Relaxed structures: Ia-3 Dy2O3(110) on Pnna GeAsSe(001)

2 cells of Dy2O3(110) on 3 of GeAsSe(001), with [001] along [010]; the film is strained by +2.2% and −3.6% in the plane and +1.0% along its normal. The learned potential PET-MAD placed the film on the substrate, for up to three pairs of terminations. DFT then relaxed up to 6 Å on each side of the interface, with the rest of the substrate held and the rest of the film rigid, and the same atoms of each slab alone.

The strained slab of Ia-3 Dy2O3(110) alone (80 Dy and 120 O atoms), relaxed in r2SCAN+rVV10:
200
Lattice="0 10.1889 0 -15.2734 0 0 0 0 30.72" pbc="T T F"
Dy -1.565 0.802 6.749
O -3.832 4.399 6.682
Dy -9.201 5.896 6.748
O -11.469 9.493 6.682
O -7.856 0.102 6.794
O -15.038 2.069 6.804
O -0.219 5.196 6.794
O -7.402 7.164 6.804
Dy -13.359 0.553 6.928
Dy -5.723 5.647 6.927
Dy -5.75 0.543 6.975
O -7.735 4.42 6.99
O -11.259 5.073 6.965
Dy -13.387 5.638 6.975
O -0.098 9.514 6.99
O -3.622 10.167 6.965
Dy -9.909 0.846 7.13
O -11.815 2.028 7.093
Dy -2.272 5.941 7.13
O -4.179 7.122 7.093
O -5.678 2.118 8.364
Dy -0.255 3.484 8.376
O -13.315 7.212 8.364
Dy -7.891 8.578 8.376
O -2.037 1.964 8.488
O -9.673 7.059 8.487
O -9.43 2.484 8.641
Dy -3.84 3.415 8.643
Dy -11.425 3.475 8.627
O -1.793 7.579 8.642
Dy -11.477 8.51 8.643
Dy -3.788 8.569 8.627
O -13.503 4.446 8.751
O -5.866 9.541 8.751
Dy -7.434 3.417 8.933
O -5.601 4.878 8.946
Dy -15.071 8.511 8.933
O -13.238 9.973 8.946
O -2.081 4.774 8.976
O -9.717 9.868 8.976
Dy -5.478 0.911 10.381
O -11.701 1.993 10.447
O -15.205 2.52 10.416
Dy -13.115 6.005 10.381
O -4.064 7.087 10.447
O -7.569 7.614 10.416
O -11.161 4.791 10.533
O -3.525 9.885 10.533
Dy -1.918 1.242 10.601
Dy -9.588 1.254 10.591
O -7.969 4.777 10.65
Dy -9.554 6.336 10.601
Dy -1.951 6.348 10.591
O -0.333 9.871 10.65
O -7.434 1.961 10.739
O -3.923 2.481 10.72
O -15.071 7.056 10.739
O -11.56 7.575 10.72
Dy -13.633 0.929 10.818
Dy -5.996 6.024 10.818
Dy -11.716 3.454 12.236
O -1.842 4.779 12.158
O -13.528 4.925 12.248
Dy -4.079 8.549 12.236
O -9.479 9.873 12.158
O -5.891 10.019 12.248
O -5.61 4.42 12.387
O -13.247 9.515 12.387
Dy -7.656 3.46 12.469
Dy -0.02 3.462 12.468
Dy -7.657 8.557 12.468
Dy -0.019 8.555 12.469
O -9.704 2.503 12.552
O -2.068 7.597 12.552
O -1.785 1.999 12.688
Dy -3.597 3.469 12.701
O -9.422 7.093 12.688
Dy -11.233 8.564 12.701
O -13.475 2.144 12.778
O -5.838 7.239 12.778
Dy -9.319 0.914 14.116
Dy -1.683 6.009 14.116
O -11.4 4.437 14.216
O -7.88 4.944 14.213
O -3.764 9.532 14.216
O -0.244 10.039 14.213
O -7.344 2.144 14.282
O -14.981 7.239 14.282
Dy -13.386 0.577 14.356
Dy -5.748 0.587 14.355
O -4.149 2.145 14.43
Dy -13.385 5.681 14.355
Dy -5.749 5.672 14.356
O -11.786 7.24 14.43
O -0.093 4.434 14.497
O -3.613 4.944 14.497
O -7.73 9.528 14.497
O -11.25 10.039 14.497
Dy -2.176 0.915 14.595
Dy -9.812 6.009 14.595
O -13.295 2.143 15.933
O -5.658 7.238 15.933
O -9.71 1.998 16.023
Dy -7.896 3.466 16.009
O -2.073 7.093 16.023
Dy -0.259 8.56 16.009
O -1.792 2.506 16.16
Dy -11.473 3.462 16.243
Dy -3.838 3.465 16.243
O -9.429 7.6 16.16
Dy -11.475 8.559 16.243
Dy -3.836 8.556 16.243
O -5.886 4.421 16.327
O -13.523 9.515 16.327
Dy -15.051 3.457 16.475
O -13.238 4.925 16.463
Dy -7.414 8.551 16.475
O -5.601 10.019 16.463
O -9.653 4.78 16.551
O -2.017 9.875 16.551
Dy -13.136 0.917 17.891
Dy -5.499 6.012 17.891
O -4.065 1.982 17.987
O -7.583 2.488 17.989
O -11.701 7.076 17.987
O -15.22 7.582 17.989
Dy -9.565 1.241 18.131
Dy -1.927 1.253 18.129
O -3.527 4.778 18.058
Dy -9.564 6.348 18.129
Dy -1.928 6.336 18.131
O -11.163 9.873 18.058
O -0.33 4.776 18.204
O -7.967 9.87 18.204
O -15.069 1.978 18.272
O -11.548 2.488 18.27
O -7.432 7.073 18.272
O -3.912 7.582 18.27
Dy -5.995 0.914 18.369
Dy -13.631 6.009 18.369
O -9.484 4.779 19.704
O -1.847 9.874 19.704
Dy -4.085 3.463 19.802
O -5.875 4.942 19.81
Dy -11.722 8.558 19.802
O -13.512 10.037 19.81
O -13.252 4.406 19.945
O -5.615 9.501 19.945
Dy -7.644 3.466 20.003
Dy -0.029 3.469 20.012
Dy -7.666 8.564 20.012
Dy -0.007 8.56 20.003
O -2.074 2.51 20.087
O -9.711 7.605 20.087
Dy -11.217 3.472 20.221
Dy -3.581 8.567 20.221
O -9.414 1.999 20.26
O -5.843 2.127 20.335
O -1.777 7.093 20.26
O -13.479 7.221 20.335
Dy -1.672 0.95 21.683
Dy -9.309 6.045 21.683
O -15.008 2.146 21.796
O -3.759 4.47 21.783
O -0.269 4.933 21.803
O -7.371 7.241 21.796
O -11.396 9.564 21.783
O -7.906 10.027 21.803
Dy -13.368 0.645 21.948
Dy -5.731 5.739 21.948
Dy -5.787 0.561 21.98
O -11.732 2.194 22.038
O -7.687 4.441 22.02
O -11.266 4.966 22.031
Dy -13.424 5.655 21.98
O -4.096 7.289 22.038
O -0.05 9.535 22.02
O -3.629 10.061 22.031
Dy -9.768 0.996 22.307
Dy -2.131 6.09 22.307
O -2.1 2.029 23.518
O -5.695 2.158 23.462
Dy -0.345 3.498 23.52
O -9.737 7.123 23.518
O -13.332 7.253 23.462
Dy -7.982 8.593 23.52
Dy -11.449 3.581 23.639
Dy -3.813 8.675 23.639
Dy -3.798 3.493 23.708
Dy -11.434 8.587 23.708
O -9.399 2.746 23.752
O -13.519 4.121 23.794
O -1.762 7.841 23.752
O -5.882 9.215 23.794
Dy -7.281 3.479 23.873
Dy -14.918 8.574 23.873
O -2.044 4.755 24.048
O -5.641 4.911 23.997
O -9.68 9.849 24.048
O -13.278 10.006 23.997

The interface (48 As, 80 Dy, 48 Ge, 120 O and 48 Se atoms), relaxed in r2SCAN+rVV10:
344
Lattice="0 10.1889 0 -15.2734 0 0 0 0 56" pbc="T T F"
Se -10.534 1.583 7.497
Se -5.443 1.583 7.497
Se -0.352 1.583 7.497
Se -12.373 8.609 7.494
Se -7.282 8.609 7.494
Se -2.191 8.609 7.494
As -13.125 4.232 7.772
As -8.034 4.232 7.772
As -2.943 4.232 7.772
As -14.871 5.965 7.771
As -9.78 5.965 7.771
As -4.689 5.965 7.771
Ge -11.45 0 8.979
Ge -6.359 0 8.979
Ge -1.268 0 8.979
Ge -14.243 2.556 9.171
Ge -9.152 2.556 9.171
Ge -4.061 2.556 9.171
Ge -13.752 7.64 9.172
Ge -8.661 7.64 9.172
Ge -3.57 7.64 9.172
Ge -11.453 5.096 9.375
Ge -6.362 5.096 9.375
Ge -1.27 5.096 9.375
As -13.128 0.879 10.571
As -8.037 0.879 10.571
As -2.946 0.879 10.571
As -14.868 9.315 10.576
As -9.777 9.315 10.576
As -4.686 9.315 10.576
Se -12.348 6.698 10.85
Se -7.257 6.698 10.85
Se -2.166 6.698 10.85
Se -10.555 3.491 10.85
Se -5.464 3.491 10.85
Se -0.373 3.491 10.85
Se -13.093 3.502 13.473
Se -8.002 3.502 13.473
Se -2.91 3.502 13.473
Se -14.909 6.687 13.473
Se -9.818 6.687 13.473
Se -4.726 6.687 13.473
As -10.582 0.873 13.708
As -5.491 0.873 13.708
As -0.4 0.873 13.708
As -12.328 9.316 13.708
As -7.237 9.316 13.708
As -2.146 9.316 13.708
Ge -14.001 5.094 14.959
Ge -8.91 5.094 14.959
Ge -3.818 5.094 14.959
Ge -11.678 2.547 15.135
Ge -6.587 2.547 15.135
Ge -1.496 2.547 15.135
Ge -11.232 7.642 15.135
Ge -6.141 7.642 15.135
Ge -1.05 7.642 15.135
Ge -14.001 0 15.31
Ge -8.91 0 15.31
Ge -3.818 0 15.31
As -10.582 4.222 16.561
As -5.491 4.222 16.561
As -0.4 4.222 16.561
As -12.328 5.967 16.561
As -7.237 5.967 16.561
As -2.146 5.967 16.561
Se -13.093 1.592 16.796
Se -8.002 1.592 16.796
Se -2.91 1.592 16.796
Se -14.909 8.597 16.796
Se -9.818 8.597 16.796
Se -4.726 8.597 16.796
Se -10.547 1.592 19.395
Se -5.456 1.592 19.395
Se -0.365 1.592 19.395
Se -12.363 8.597 19.395
Se -7.272 8.597 19.395
Se -2.181 8.597 19.395
As -13.128 4.222 19.63
As -8.037 4.222 19.63
As -2.945 4.222 19.63
As -14.874 5.967 19.63
As -9.783 5.967 19.63
As -4.691 5.967 19.63
Ge -11.455 0 20.881
Ge -6.364 0 20.881
Ge -1.273 0 20.881
Ge -14.224 2.547 21.056
Ge -9.133 2.547 21.056
Ge -4.041 2.547 21.056
Ge -13.778 7.642 21.056
Ge -8.687 7.642 21.056
Ge -3.595 7.642 21.056
Ge -11.455 5.094 21.232
Ge -6.364 5.094 21.232
Ge -1.273 5.094 21.232
As -13.128 0.873 22.483
As -8.037 0.873 22.483
As -2.945 0.873 22.483
As -14.874 9.316 22.483
As -9.783 9.316 22.483
As -4.691 9.316 22.483
Se -10.547 3.502 22.718
Se -5.456 3.502 22.718
Se -0.365 3.502 22.718
Se -12.363 6.687 22.718
Se -7.272 6.687 22.718
Se -2.181 6.687 22.718
Se -13.137 3.422 25.303
Se -4.638 6.599 25.344
Se -15.048 6.693 25.316
Se -9.732 6.664 25.284
Se -8.046 3.427 25.427
Se -2.82 3.428 25.471
As -10.512 0.894 25.603
As -5.487 0.877 25.611
As -7.196 9.295 25.581
As -12.274 9.364 25.552
As -0.345 0.863 25.748
As -2.124 9.354 25.746
Ge -13.978 5.12 26.714
Ge -3.786 5.034 26.895
Ge -8.866 5.12 26.851
Ge -11.215 7.61 26.888
Ge -6.109 7.555 26.943
Ge -11.697 2.545 26.993
Ge -6.586 2.515 27.069
Ge -1.038 7.628 27.103
Ge -1.474 2.474 27.203
Ge -8.866 10.143 27.209
Ge -3.855 0.079 27.271
Ge -13.864 10.171 27.263
As -10.629 4.279 28.332
As -0.291 4.255 28.401
As -12.363 6.026 28.385
As -5.501 4.192 28.498
As -2.105 5.91 28.516
As -7.23 5.991 28.497
Se -9.735 8.432 28.602
Se -4.728 8.543 28.644
Se -14.685 8.44 28.658
Se -12.873 1.497 28.789
Se -7.95 1.478 28.774
Se -2.95 1.59 28.854
O -8.818 5.551 31.066
O -1.179 0.472 31.155
O -4.715 0.689 31.159
O -12.398 5.685 31.15
Dy -6.421 9.465 31.215
Dy -14.077 4.247 31.271
O -5.02 4.999 31.377
O -12.672 10.022 31.399
O -0.913 3.515 31.493
Dy -10.556 4.24 31.474
Dy -2.946 4.4 31.533
O -8.504 8.648 31.461
Dy -2.933 9.392 31.471
Dy -10.582 9.497 31.491
O -8.848 2.836 31.657
O -12.473 2.952 31.706
Dy -7.098 4.304 31.668
O -1.256 7.928 31.656
Dy -14.77 9.394 31.662
O -4.882 8.148 31.784
Dy -8.905 6.902 32.84
Dy -1.28 1.791 32.901
O -6.8 0.191 33.112
O -10.395 0.683 33.11
O -3.244 3.021 33.138
O -14.443 5.248 33.113
O -2.771 5.783 33.124
O -10.868 8.101 33.086
Dy -12.557 1.35 33.198
Dy -4.859 1.456 33.227
Dy -12.498 6.537 33.199
Dy -4.926 6.487 33.19
O -7.048 5.735 33.347
O -2.898 0.19 33.389
O -14.676 0.645 33.38
O -6.492 2.966 33.362
O -10.517 5.29 33.37
O -14.137 8.037 33.363
Dy -8.423 1.745 33.486
Dy -0.79 6.842 33.48
O -12.602 2.943 34.811
O -4.969 8.037 34.83
O -0.909 2.823 34.907
Dy -2.712 4.293 34.935
O -8.546 7.897 34.88
Dy -10.342 9.368 34.914
O -8.844 3.314 35.052
Dy -14.41 4.273 35.143
Dy -6.798 4.283 35.147
O -1.208 8.408 35.05
Dy -14.431 9.368 35.145
Dy -6.774 9.361 35.129
O -12.375 0.125 35.209
O -4.75 5.232 35.205
O -5.016 0.648 35.344
O -12.643 5.753 35.327
O -8.616 0.485 35.439
Dy -10.853 4.274 35.351
O -0.973 5.59 35.439
Dy -3.222 9.362 35.36
Dy -12.764 1.728 36.773
Dy -5.128 6.822 36.773
O -14.736 0.495 36.941
O -6.562 2.793 36.87
O -3.043 3.298 36.871
O -7.1 5.589 36.941
O -14.198 7.887 36.87
O -10.68 8.393 36.871
Dy -8.699 2.064 37.011
Dy -1.061 2.052 37.013
Dy -8.698 7.146 37.013
Dy -1.063 7.159 37.011
O -2.659 0.492 37.086
O -10.296 5.587 37.086
O -10.831 2.789 37.155
O -14.351 3.298 37.153
O -3.195 7.883 37.155
O -6.715 8.393 37.153
Dy -4.632 1.725 37.252
Dy -12.269 6.819 37.252
O -8.785 0.495 38.589
O -1.148 5.59 38.589
O -12.372 0.641 38.679
Dy -6.547 4.265 38.667
O -4.735 5.736 38.679
Dy -14.184 9.36 38.667
O -5.016 0.137 38.818
O -12.653 5.231 38.818
Dy -10.608 4.271 38.9
Dy -2.97 4.273 38.899
Dy -10.606 9.367 38.899
Dy -2.971 9.365 38.9
O -8.559 3.314 38.983
O -0.922 8.408 38.983
O -1.205 2.809 39.119
Dy -14.667 4.28 39.132
O -8.841 7.904 39.119
Dy -7.03 9.374 39.132
O -4.788 2.955 39.209
O -12.425 8.05 39.209
Dy -8.944 1.725 40.547
Dy -1.307 6.819 40.547
O -14.499 0.153 40.647
O -2.746 0.66 40.644
O -6.863 5.248 40.647
O -10.383 5.755 40.644
O -10.919 2.955 40.713
O -3.282 8.05 40.713
Dy -12.515 1.398 40.786
Dy -4.878 1.388 40.787
Dy -12.514 6.483 40.787
Dy -4.878 6.492 40.786
O -10.534 0.15 40.928
O -7.014 0.661 40.928
O -14.114 2.956 40.861
O -2.897 5.245 40.928
O -14.65 5.755 40.928
O -6.477 8.05 40.861
Dy -0.814 1.725 41.026
Dy -8.451 6.82 41.026
O -4.968 2.954 42.364
Dy -10.367 4.277 42.44
O -12.605 8.049 42.364
Dy -2.731 9.371 42.44
O -8.553 2.809 42.454
O -0.917 7.904 42.454
O -1.197 3.316 42.591
O -8.834 8.411 42.591
Dy -14.425 4.275 42.674
Dy -6.79 4.272 42.673
Dy -14.427 9.367 42.673
Dy -6.788 9.37 42.674
O -4.741 0.137 42.758
O -12.377 5.232 42.758
O -12.662 0.641 42.894
Dy -3.212 4.267 42.906
O -5.025 5.735 42.894
Dy -10.849 9.362 42.906
O -0.973 0.497 42.982
O -8.61 5.591 42.982
Dy -5.126 1.742 44.333
Dy -12.763 6.836 44.333
O -14.2 2.774 44.41
O -10.688 3.295 44.426
O -6.563 7.868 44.41
O -3.052 8.389 44.426
O -7.102 0.497 44.492
Dy -8.689 2.055 44.547
O -14.739 5.591 44.492
Dy -1.052 7.15 44.547
O -10.297 0.505 44.625
Dy -1.081 2.059 44.56
O -2.66 5.6 44.625
Dy -8.718 7.153 44.56
O -3.195 2.803 44.696
O -6.709 3.339 44.73
O -10.832 7.897 44.696
O -14.346 8.433 44.73
Dy -12.254 1.722 44.766
Dy -4.617 6.816 44.766
O -1.204 0.491 46.175
O -4.741 0.604 46.205
Dy -14.203 4.232 46.226
O -8.84 5.585 46.175
O -12.378 5.698 46.205
Dy -6.567 9.327 46.226
O -12.635 0.148 46.403
O -4.998 5.243 46.403
O -0.926 3.303 46.51
Dy -10.608 4.232 46.511
Dy -2.93 4.279 46.525
O -8.563 8.397 46.51
Dy -2.972 9.326 46.511
Dy -10.567 9.373 46.525
O -8.812 2.767 46.669
O -1.175 7.861 46.669
O -12.442 2.926 46.784
Dy -7.022 4.289 46.782
O -4.806 8.021 46.784
Dy -14.659 9.384 46.782
Dy -1.404 1.658 48.042
Dy -9.041 6.752 48.042
O -3.302 2.846 48.077
O -10.939 7.941 48.077
O -6.85 0.118 48.176
O -10.393 0.787 48.218
Dy -12.518 1.356 48.19
Dy -4.854 1.37 48.239
O -14.486 5.212 48.176
O -2.756 5.881 48.218
Dy -12.491 6.464 48.239
Dy -4.881 6.45 48.19
O -14.621 0.92 48.377
Dy -8.33 1.594 48.412
O -6.544 2.874 48.368
O -6.984 6.014 48.377
Dy -0.693 6.689 48.412
O -14.181 7.969 48.368
O -2.965 0.112 48.471
O -10.602 5.207 48.471

The strained slab of Ia-3 Dy2O3(110) alone (80 Dy and 120 O atoms), relaxed in r2SCAN+rVV10:
200
Lattice="0 10.1889 0 -15.2734 0 0 0 0 30.72" pbc="T T F"
O -1.167 0.471 6.682
O -4.749 0.632 6.74
O -8.804 5.564 6.682
O -12.386 5.726 6.74
Dy -14.04 4.3 6.864
Dy -6.403 9.396 6.863
O -0.878 3.549 7.013
Dy -10.554 4.308 7.037
O -5.008 4.935 6.956
O -8.514 8.644 7.012
Dy -2.917 9.403 7.036
O -12.644 10.03 6.956
Dy -2.934 4.387 7.105
Dy -10.57 9.483 7.105
O -8.865 2.843 7.223
Dy -7.102 4.313 7.226
O -1.228 7.938 7.223
Dy -14.739 9.408 7.226
O -12.466 2.991 7.304
O -4.829 8.086 7.304
Dy -1.252 1.806 8.426
Dy -8.888 6.901 8.425
O -6.792 0.166 8.705
O -10.386 0.677 8.695
O -3.215 3.01 8.698
O -14.428 5.261 8.705
O -2.75 5.771 8.695
O -10.852 8.105 8.697
Dy -12.541 1.367 8.759
Dy -4.849 1.456 8.786
Dy -4.904 6.462 8.758
Dy -12.486 6.551 8.785
O -2.873 0.197 8.949
O -14.663 0.643 8.927
O -6.489 2.957 8.934
O -10.51 5.292 8.949
O -7.027 5.738 8.927
O -14.126 8.052 8.933
Dy -8.418 1.758 9.051
Dy -0.781 6.853 9.05
O -12.591 2.943 10.392
O -4.955 8.037 10.392
O -0.89 2.814 10.47
Dy -2.691 4.284 10.505
O -8.527 7.908 10.47
Dy -10.328 9.378 10.505
O -8.832 3.316 10.628
O -1.195 8.41 10.627
Dy -14.397 4.274 10.723
Dy -6.783 4.282 10.717
Dy -14.419 9.376 10.717
Dy -6.76 9.368 10.723
O -12.367 0.132 10.783
O -4.731 5.226 10.783
O -4.995 0.656 10.912
Dy -10.843 4.273 10.928
O -12.631 5.751 10.912
Dy -3.207 9.367 10.928
O -8.6 0.495 11.016
O -0.964 5.589 11.016
Dy -12.75 1.729 12.351
O -6.547 2.793 12.447
O -3.029 3.299 12.449
Dy -5.113 6.823 12.351
O -14.184 7.888 12.447
O -10.665 8.393 12.449
O -14.722 0.495 12.518
O -7.085 5.59 12.518
Dy -8.685 2.065 12.589
Dy -1.047 2.053 12.591
Dy -8.684 7.147 12.591
Dy -1.048 7.159 12.589
O -2.645 0.493 12.664
O -10.817 2.79 12.732
O -14.337 3.299 12.73
O -10.282 5.588 12.664
O -3.18 7.884 12.732
O -6.7 8.394 12.73
Dy -4.617 1.726 12.829
Dy -12.254 6.82 12.829
O -8.77 0.496 14.167
Dy -6.533 4.266 14.245
O -1.133 5.59 14.167
Dy -14.17 9.36 14.245
O -12.358 0.642 14.257
O -4.721 5.737 14.257
O -5.002 0.138 14.395
O -12.638 5.232 14.395
Dy -10.593 4.272 14.477
Dy -2.955 4.274 14.477
Dy -10.592 9.368 14.477
Dy -2.956 9.366 14.477
O -8.544 3.314 14.561
O -0.908 8.409 14.561
O -1.19 2.81 14.697
Dy -14.652 4.281 14.71
O -8.827 7.905 14.697
Dy -7.016 9.375 14.71
O -4.774 2.956 14.786
O -12.411 8.05 14.786
Dy -8.929 1.726 16.124
Dy -1.293 6.82 16.124
O -14.485 0.154 16.224
O -2.732 0.661 16.221
O -6.848 5.249 16.224
O -10.368 5.756 16.221
O -10.904 2.956 16.291
O -3.268 8.05 16.291
Dy -12.501 1.399 16.364
Dy -4.863 1.389 16.365
O -14.099 2.957 16.438
Dy -12.5 6.483 16.365
Dy -4.864 6.493 16.364
O -6.463 8.051 16.438
O -10.519 0.151 16.505
O -6.999 0.661 16.506
O -2.883 5.245 16.505
O -14.636 5.756 16.506
Dy -0.799 1.726 16.604
Dy -8.436 6.821 16.604
O -4.954 2.955 17.942
O -12.591 8.049 17.942
O -8.539 2.81 18.031
Dy -10.353 4.278 18.018
O -0.902 7.904 18.031
Dy -2.716 9.372 18.018
O -1.183 3.317 18.169
O -8.82 8.412 18.169
O -4.726 0.138 18.336
Dy -14.411 4.276 18.251
Dy -6.776 4.273 18.251
O -12.363 5.232 18.336
Dy -14.412 9.367 18.251
Dy -6.774 9.371 18.251
O -12.648 0.642 18.471
Dy -3.198 4.268 18.484
O -5.011 5.736 18.471
Dy -10.835 9.363 18.484
O -0.959 0.497 18.56
O -8.595 5.592 18.56
Dy -5.112 1.742 19.911
Dy -12.749 6.837 19.911
O -14.185 2.775 19.987
O -10.674 3.296 20.004
O -6.549 7.869 19.987
O -3.037 8.39 20.004
O -7.088 0.498 20.07
Dy -8.675 2.056 20.125
Dy -1.067 2.06 20.138
O -14.725 5.592 20.07
Dy -8.704 7.154 20.138
Dy -1.038 7.151 20.125
O -10.282 0.506 20.203
O -2.646 5.601 20.203
Dy -12.239 1.722 20.344
O -3.181 2.804 20.273
O -6.694 3.34 20.307
Dy -4.603 6.817 20.344
O -10.818 7.898 20.273
O -14.331 8.434 20.307
O -1.189 0.492 21.753
O -4.726 0.605 21.783
Dy -14.189 4.233 21.804
O -8.826 5.586 21.753
O -12.363 5.699 21.783
Dy -6.552 9.328 21.804
O -12.62 0.149 21.98
O -4.984 5.243 21.98
O -0.912 3.303 22.088
Dy -10.594 4.233 22.089
Dy -2.916 4.279 22.103
O -8.549 8.398 22.088
Dy -2.957 9.327 22.089
Dy -10.553 9.374 22.103
O -8.797 2.767 22.246
O -1.161 7.862 22.246
O -12.428 2.927 22.362
Dy -7.008 4.29 22.36
O -4.791 8.022 22.362
Dy -14.644 9.385 22.36
Dy -1.389 1.659 23.619
Dy -9.026 6.753 23.619
O -3.288 2.847 23.655
O -10.924 7.941 23.655
O -6.835 0.119 23.754
O -10.378 0.787 23.796
Dy -12.504 1.356 23.767
Dy -4.839 1.371 23.816
O -14.472 5.213 23.754
O -2.742 5.882 23.796
Dy -12.476 6.465 23.816
Dy -4.867 6.451 23.767
O -6.53 2.875 23.945
O -14.166 7.97 23.945
O -2.951 0.113 24.049
O -14.606 0.921 23.955
Dy -8.315 1.595 23.99
O -10.587 5.208 24.049
O -6.97 6.015 23.955
Dy -0.679 6.689 23.99
